Relaxed surfaces of BaSc2RuGe (P4/nmm)

Miller indices refer to the conventional cell with roughly a = 4.6 Å, c = 11.2 Å. A slab's termination, or an adsorbate's site, needn't be the most stable one. Unless it was free, the lattice is the bulk crystal's, which may come from another functional.

A (001) slab (2 Ba, 2 Ge, 2 Ru and 4 Sc atoms), relaxed in r2SCAN:
10
Lattice="4.6443 0 0 0 4.6443 0 0 0 24.6271" pbc="T T F"
Ba 1.161 1.161 7.893
Ge 3.483 3.483 9.101
Sc 3.483 1.161 10.803
Sc 1.161 3.483 10.803
Ru 1.161 1.161 12.294
Ru 3.483 3.483 12.334
Sc 3.483 1.161 13.824
Sc 1.161 3.483 13.824
Ge 1.161 1.161 15.526
Ba 3.483 3.483 16.734

A (001) slab with Ba2 beyond the crystal's formula (6 Ba, 4 Ge, 4 Ru and 8 Sc atoms), relaxed in r2SCAN:
22
Lattice="4.6443 0 0 0 9.2887 0 0 0 29.3927" pbc="T T F"
Ba 3.483 1.171 8.111
Ba 1.161 3.665 10.274
Ba 1.161 7.951 10.274
Ge 3.483 1.154 11.401
Ge 3.483 5.813 11.58
Sc 1.161 1.159 13.145
Sc 3.483 3.466 13.166
Sc 1.161 5.806 13.224
Sc 3.483 8.141 13.203
Ru 3.483 1.15 14.698
Ru 1.161 3.471 14.668
Ru 3.483 5.817 14.724
Ru 1.161 8.139 14.694
Sc 1.161 1.148 16.189
Sc 3.483 3.483 16.168
Sc 1.161 5.822 16.226
Sc 3.483 8.129 16.247
Ge 1.161 3.476 17.812
Ge 1.161 8.135 17.992
Ba 3.483 1.338 19.119
Ba 3.483 5.623 19.118
Ba 1.161 8.117 21.282

A (001) slab with Ba2 beyond the crystal's formula (4 Ba, 2 Ge, 2 Ru and 4 Sc atoms), relaxed in r2SCAN:
12
Lattice="4.6443 0 0 0 4.6443 0 0 0 29.3927" pbc="T T F"
Ba 3.483 3.483 7.889
Ba 1.161 1.161 10.33
Ge 3.483 3.483 11.433
Sc 3.483 1.161 13.182
Sc 1.161 3.483 13.182
Ru 1.161 1.161 14.676
Ru 3.483 3.483 14.716
Sc 3.483 1.161 16.21
Sc 1.161 3.483 16.21
Ge 1.161 1.161 17.959
Ba 3.483 3.483 19.062
Ba 1.161 1.161 21.504

A (001) slab with Ba2Ru2Sc4 beyond the crystal's formula (8 Ba, 6 Ge, 8 Ru and 16 Sc atoms), relaxed in r2SCAN:
38
Lattice="4.6443 0 0 0 9.2887 0 0 0 35.8369" pbc="T T F"
Ba 1.161 3.266 7.744
Ba 1.161 8.342 7.745
Ge 3.483 1.16 9.093
Sc 1.161 1.162 10.827
Sc 3.483 3.504 10.849
Sc 1.161 5.805 10.886
Sc 3.483 8.108 10.85
Ru 3.483 1.161 12.341
Ru 1.161 3.496 12.318
Ru 1.161 8.115 12.319
Ru 3.483 5.806 12.382
Sc 1.161 1.162 13.849
Sc 3.483 3.478 13.862
Sc 1.161 5.805 13.887
Sc 3.483 8.134 13.863
Ge 1.161 3.475 15.551
Ge 1.161 8.137 15.555
Ba 3.483 1.162 16.766
Ba 3.483 5.806 16.782
Ba 1.161 3.483 19.055
Ba 1.161 8.127 19.071
Ge 3.483 1.152 20.282
Ge 3.483 5.813 20.286
Sc 3.483 3.483 21.95
Sc 1.161 1.155 21.974
Sc 1.161 5.811 21.975
Sc 3.483 8.127 21.988
Ru 3.483 1.173 23.518
Ru 1.161 3.483 23.455
Ru 3.483 5.793 23.519
Ru 1.161 8.128 23.496
Sc 1.161 1.181 24.987
Sc 3.483 3.484 24.95
Sc 1.161 5.785 24.988
Sc 3.483 8.127 25.01
Ge 1.161 8.129 26.744
Ba 3.483 0.947 28.092
Ba 3.483 6.022 28.093
